Relaxed surfaces of Sn3WO6 (C2/c)

Miller indices refer to the conventional cell with roughly a = 13.2 Å, b = 8.2 Å, c = 14.2 Å, beta = 112.8°. A slab's termination, or an adsorbate's site, needn't be the most stable one. Unless it was free, the lattice is the bulk crystal's, which may come from another functional.

A (100) slab (48 O, 24 Sn and 8 W atoms), relaxed in r2SCAN:
80
Lattice="8.0861 0 0 0 14.1024 0 0 0 26.0544" pbc="T T F"
Sn 2.335 1.273 7.141
Sn 5.751 8.325 7.141
O 6.982 6.871 7.546
O 1.104 13.922 7.546
O 4.615 0.543 7.884
O 3.471 7.594 7.884
O 2.993 4.838 7.989
O 5.093 11.889 7.989
Sn 4.711 2.451 8.889
Sn 3.375 9.502 8.889
Sn 7.28 5.693 9.108
W 3.137 6.161 9.068
Sn 0.806 12.744 9.108
W 4.949 13.212 9.068
O 2.68 1.885 9.192
O 5.406 8.936 9.192
O 1.361 6.718 9.484
O 6.725 13.769 9.484
O 4.95 6.144 9.634
O 3.136 13.195 9.634
O 1.01 0.269 10.599
O 4.671 1.089 10.579
O 7.076 7.321 10.599
O 3.415 8.14 10.579
O 2.928 5.135 10.79
O 5.158 12.187 10.79
W 2.757 0.896 10.947
W 5.329 7.947 10.947
Sn 7.116 1.184 10.965
Sn 0.97 8.236 10.965
O 2.438 2.301 11.942
Sn 4.62 4.662 11.935
O 5.648 9.352 11.942
Sn 3.466 11.713 11.935
Sn 1.276 4.611 11.989
Sn 6.81 11.662 11.989
O 4.97 6.706 12.268
O 3.116 13.757 12.268
O 1.121 6.872 12.597
O 6.966 13.923 12.597
O 2.923 4.838 13.458
O 5.164 11.889 13.458
O 7.159 5.005 13.787
O 0.927 12.056 13.787
Sn 5.319 0.048 14.065
O 6.481 2.359 14.113
Sn 7.509 7.049 14.119
Sn 2.767 7.099 14.065
O 1.605 9.41 14.113
Sn 0.577 14.1 14.119
Sn 3.073 3.475 15.089
W 6.801 3.763 15.108
Sn 5.013 10.526 15.089
W 1.286 10.814 15.108
O 1.115 6.575 15.264
O 6.971 13.626 15.264
O 0.628 3.57 15.475
O 5.053 4.39 15.456
O 7.458 10.621 15.475
O 3.033 11.441 15.456
O 7.179 5.567 16.421
O 0.907 12.618 16.421
O 2.682 4.993 16.571
O 5.404 12.044 16.571
O 6.723 2.775 16.863
Sn 4.849 6.017 16.947
O 1.363 9.826 16.863
Sn 3.237 13.069 16.947
W 0.906 5.55 16.987
W 7.18 12.601 16.987
Sn 0.668 2.208 17.165
Sn 7.418 9.26 17.165
O 1.05 6.873 18.065
O 7.036 13.924 18.065
O 0.572 4.116 18.171
O 7.514 11.168 18.171
O 5.147 4.839 18.509
O 2.939 11.89 18.509
Sn 6.378 3.386 18.913
Sn 1.708 10.437 18.913

A (100) slab with H added as an adsorbate (1 H, 48 O, 24 Sn and 8 W atoms, net moment 1 μB), relaxed in r2SCAN with the first 40 atoms held:
81
Lattice="8.0861 0 0 0 14.1024 0 0 0 26.0544" pbc="T T F"
Sn 2.335 1.273 5.891
Sn 5.751 8.325 5.891
O 6.982 6.871 6.296
O 1.104 13.922 6.296
O 4.615 0.543 6.634
O 3.471 7.594 6.634
O 2.993 4.838 6.739
O 5.093 11.889 6.739
Sn 4.711 2.451 7.639
Sn 3.375 9.502 7.639
W 3.137 6.161 7.818
W 4.949 13.212 7.818
O 2.68 1.885 7.942
Sn 7.28 5.693 7.858
O 5.406 8.936 7.942
Sn 0.806 12.744 7.858
O 1.361 6.718 8.234
O 6.725 13.769 8.234
O 4.95 6.144 8.384
O 3.136 13.195 8.384
O 1.01 0.269 9.349
O 4.671 1.089 9.329
O 7.076 7.321 9.349
O 3.415 8.14 9.329
O 2.928 5.135 9.54
O 5.158 12.187 9.54
W 2.757 0.896 9.697
Sn 7.116 1.184 9.715
W 5.329 7.947 9.697
Sn 0.97 8.236 9.715
O 2.438 2.301 10.692
Sn 1.276 4.611 10.739
Sn 4.62 4.662 10.685
O 5.648 9.352 10.692
Sn 3.466 11.713 10.685
Sn 6.81 11.662 10.739
O 4.97 6.706 11.018
O 3.116 13.757 11.018
O 1.121 6.872 11.347
O 6.966 13.923 11.347
O 2.921 4.841 12.209
O 5.169 11.899 12.202
O 7.152 5.002 12.538
O 0.901 12.052 12.508
Sn 5.328 0.053 12.807
Sn 2.754 7.118 12.817
O 6.483 2.354 12.855
Sn 7.508 7.049 12.867
O 1.541 9.399 12.874
Sn 0.577 14.095 12.859
Sn 3.059 3.469 13.83
Sn 5 10.528 13.834
W 6.792 3.76 13.855
W 1.235 10.826 13.854
O 1.109 6.56 14.016
O 6.979 13.657 14.035
O 3.026 11.42 14.144
O 0.622 3.562 14.223
O 5.043 4.374 14.207
O 7.408 10.668 14.203
O 7.17 5.546 15.173
O 0.977 12.531 15.189
O 2.675 4.979 15.33
O 5.31 12.013 15.34
Sn 3.233 13.102 15.451
O 6.717 2.757 15.609
O 1.307 9.745 15.578
W 0.893 5.54 15.736
Sn 4.82 5.997 15.698
W 7.158 12.641 15.741
Sn 7.281 9.226 15.789
Sn 0.662 2.196 15.901
O 1.023 6.856 16.824
O 0.565 4.096 16.917
O 7.529 11.042 16.934
O 6.993 13.868 16.918
O 2.873 11.915 17.185
O 5.141 4.827 17.263
Sn 1.408 10.392 17.582
Sn 6.384 3.378 17.654
H 3.68 11.755 17.69

A (100) slab with H added as an adsorbate (1 H, 48 O, 24 Sn and 8 W atoms, net moment 1 μB), relaxed in r2SCAN with the first 40 atoms held:
81
Lattice="8.0861 0 0 0 14.1024 0 0 0 26.0544" pbc="T T F"
Sn 2.335 1.273 5.891
Sn 5.751 8.325 5.891
O 6.982 6.871 6.296
O 1.104 13.922 6.296
O 4.615 0.543 6.634
O 3.471 7.594 6.634
O 2.993 4.838 6.739
O 5.093 11.889 6.739
Sn 4.711 2.451 7.639
Sn 3.375 9.502 7.639
W 3.137 6.161 7.818
W 4.949 13.212 7.818
O 2.68 1.885 7.942
Sn 7.28 5.693 7.858
O 5.406 8.936 7.942
Sn 0.806 12.744 7.858
O 1.361 6.718 8.234
O 6.725 13.769 8.234
O 4.95 6.144 8.384
O 3.136 13.195 8.384
O 1.01 0.269 9.349
O 4.671 1.089 9.329
O 7.076 7.321 9.349
O 3.415 8.14 9.329
O 2.928 5.135 9.54
O 5.158 12.187 9.54
W 2.757 0.896 9.697
Sn 7.116 1.184 9.715
W 5.329 7.947 9.697
Sn 0.97 8.236 9.715
O 2.438 2.301 10.692
Sn 1.276 4.611 10.739
Sn 4.62 4.662 10.685
O 5.648 9.352 10.692
Sn 3.466 11.713 10.685
Sn 6.81 11.662 10.739
O 4.97 6.706 11.018
O 3.116 13.757 11.018
O 1.121 6.872 11.347
O 6.966 13.923 11.347
O 2.904 4.818 12.207
O 5.173 11.891 12.212
O 0.965 12.07 12.511
O 7.221 4.967 12.56
Sn 5.332 0.032 12.82
O 1.669 9.43 12.807
Sn 0.588 0.008 12.858
O 6.55 2.317 12.86
Sn 7.512 7.037 12.859
Sn 2.743 7.148 12.851
Sn 3.062 3.426 13.794
Sn 5.029 10.518 13.838
W 1.326 10.821 13.82
W 6.787 3.73 13.866
O 6.994 13.605 14.011
O 1.099 6.734 14.077
O 5.042 4.345 14.156
O 7.505 10.608 14.185
O 3.069 11.45 14.19
O 0.639 3.623 14.322
O 0.944 12.608 15.144
O 7.144 5.524 15.157
O 2.667 4.923 15.305
O 5.445 12.016 15.328
O 6.706 2.74 15.601
W 0.884 5.403 15.646
O 1.417 9.813 15.565
Sn 4.893 6.011 15.651
W 7.213 12.574 15.723
Sn 3.213 13.078 15.691
Sn 7.484 9.21 15.842
Sn 0.643 2.196 16.005
O 7.082 13.886 16.817
O 1.071 6.858 16.892
O 7.58 11.124 16.886
O 0.459 4.08 17.043
O 5.185 4.898 17.253
O 2.919 11.908 17.258
Sn 1.706 10.427 17.624
Sn 6.395 3.417 17.681
H 1.06 6.582 17.819

A (100) slab (48 O, 24 Sn and 8 W atoms), relaxed in HSE06+D4 with the first 40 atoms held:
80
Lattice="8.0861 0 0 0 14.1024 0 0 0 26.0544" pbc="T T F"
Sn 2.335 1.273 5.891
Sn 5.751 8.325 5.891
O 6.982 6.871 6.296
O 1.104 13.922 6.296
O 4.615 0.543 6.634
O 3.471 7.594 6.634
O 2.993 4.838 6.739
O 5.093 11.889 6.739
Sn 4.711 2.451 7.639
Sn 3.375 9.502 7.639
W 3.137 6.161 7.818
W 4.949 13.212 7.818
O 2.68 1.885 7.942
Sn 7.28 5.693 7.858
O 5.406 8.936 7.942
Sn 0.806 12.744 7.858
O 1.361 6.718 8.234
O 6.725 13.769 8.234
O 4.95 6.144 8.384
O 3.136 13.195 8.384
O 1.01 0.269 9.349
O 4.671 1.089 9.329
O 7.076 7.321 9.349
O 3.415 8.14 9.329
O 2.928 5.135 9.54
O 5.158 12.187 9.54
W 2.757 0.896 9.697
Sn 7.116 1.184 9.715
W 5.329 7.947 9.697
Sn 0.97 8.236 9.715
O 2.438 2.301 10.692
Sn 1.276 4.611 10.739
Sn 4.62 4.662 10.685
O 5.648 9.352 10.692
Sn 3.466 11.713 10.685
Sn 6.81 11.662 10.739
O 4.97 6.706 11.018
O 3.116 13.757 11.018
O 1.121 6.872 11.347
O 6.966 13.923 11.347
O 2.922 4.834 12.19
O 5.164 11.885 12.19
O 7.116 5.015 12.454
O 0.971 12.067 12.454
O 6.421 2.388 12.729
O 1.665 9.439 12.729
Sn 5.327 0.021 12.81
Sn 7.496 7.038 12.819
Sn 2.759 7.073 12.81
Sn 0.59 14.089 12.819
W 6.771 3.752 13.747
W 1.315 10.803 13.747
Sn 3.102 3.452 13.788
Sn 4.984 10.503 13.788
O 1.083 6.568 13.985
O 7.003 13.619 13.985
O 0.58 3.55 14.089
O 5.041 4.384 14.141
O 7.506 10.601 14.089
O 3.046 11.435 14.141
O 7.158 5.524 15.084
O 0.928 12.575 15.084
O 2.629 4.938 15.245
O 5.457 11.99 15.245
O 6.695 2.711 15.465
O 1.391 9.763 15.465
Sn 0.639 2.155 15.726
W 0.894 5.488 15.662
Sn 4.99 6.037 15.682
Sn 7.447 9.206 15.726
W 7.192 12.539 15.662
Sn 3.096 13.088 15.682
O 0.529 4.024 16.792
O 1.03 6.769 16.773
O 7.557 11.075 16.792
O 7.056 13.82 16.773
O 5.227 4.806 17.201
O 2.859 11.857 17.201
Sn 6.378 3.271 17.535
Sn 1.708 10.323 17.535

A (100) slab with H added as an adsorbate (1 H, 48 O, 24 Sn and 8 W atoms, net moment 1 μB), relaxed in HSE06+D4 with the first 40 atoms held:
81
Lattice="8.0861 0 0 0 14.1024 0 0 0 26.0544" pbc="T T F"
Sn 2.335 1.273 5.891
Sn 5.751 8.325 5.891
O 6.982 6.871 6.296
O 1.104 13.922 6.296
O 4.615 0.543 6.634
O 3.471 7.594 6.634
O 2.993 4.838 6.739
O 5.093 11.889 6.739
Sn 4.711 2.451 7.639
Sn 3.375 9.502 7.639
W 3.137 6.161 7.818
W 4.949 13.212 7.818
O 2.68 1.885 7.942
Sn 7.28 5.693 7.858
O 5.406 8.936 7.942
Sn 0.806 12.744 7.858
O 1.361 6.718 8.234
O 6.725 13.769 8.234
O 4.95 6.144 8.384
O 3.136 13.195 8.384
O 1.01 0.269 9.349
O 4.671 1.089 9.329
O 7.076 7.321 9.349
O 3.415 8.14 9.329
O 2.928 5.135 9.54
O 5.158 12.187 9.54
W 2.757 0.896 9.697
Sn 7.116 1.184 9.715
W 5.329 7.947 9.697
Sn 0.97 8.236 9.715
O 2.438 2.301 10.692
Sn 1.276 4.611 10.739
Sn 4.62 4.662 10.685
O 5.648 9.352 10.692
Sn 3.466 11.713 10.685
Sn 6.81 11.662 10.739
O 4.97 6.706 11.018
O 3.116 13.757 11.018
O 1.121 6.872 11.347
O 6.966 13.923 11.347
O 2.926 4.839 12.193
O 5.168 11.892 12.182
O 0.929 12.071 12.441
O 7.115 5.01 12.46
O 6.432 2.38 12.734
Sn 5.332 0.027 12.8
Sn 7.495 7.039 12.816
Sn 2.749 7.091 12.812
O 1.551 9.434 12.756
Sn 0.581 14.1 12.82
Sn 3.1 3.454 13.787
W 6.775 3.747 13.752
Sn 4.989 10.517 13.795
W 1.248 10.829 13.756
O 1.08 6.555 13.982
O 6.998 13.65 13.997
O 0.582 3.545 14.095
O 7.438 10.672 14.1
O 3.031 11.408 14.064
O 5.042 4.371 14.15
O 7.157 5.516 15.09
O 1.001 12.501 15.114
O 2.628 4.94 15.252
O 5.319 11.992 15.27
Sn 3.21 13.086 15.382
O 6.703 2.707 15.475
O 1.333 9.711 15.451
Sn 7.316 9.202 15.647
Sn 0.648 2.149 15.731
W 0.894 5.491 15.664
Sn 4.99 6.027 15.68
W 7.176 12.601 15.675
O 0.534 4.024 16.798
O 1.02 6.774 16.776
O 7.561 10.967 16.833
O 7.029 13.799 16.87
O 2.898 11.872 17.1
O 5.235 4.812 17.212
Sn 6.403 3.288 17.541
Sn 1.447 10.324 17.47
H 3.715 11.709 17.583
